Relaxed structures from a DFT study of the gas-phase protolysis Zn(C2H5)2 + HCOOH → Zn(C2H5)(HCOO) + C2H6

They can include metastable forms and fragments. Learned potentials proposed many of the starting structures.

A free molecule (3 C, 6 H, 2 O and 1 Zn atoms, singlet), relaxed in ωB97X-D3(BJ):
12
pbc="F F F"
Zn -0.32 0.645 -0.4
C -0.298 -0.317 1.294
H -0.003 0.398 2.082
H -1.338 -0.604 1.531
C 0.616 -1.55 1.322
H 0.322 -2.297 0.565
H 1.667 -1.287 1.12
H 0.591 -2.056 2.303
O 0.416 0.76 -2.341
C -0.308 1.784 -2.486
H -0.311 2.322 -3.453
O -1.033 2.203 -1.538
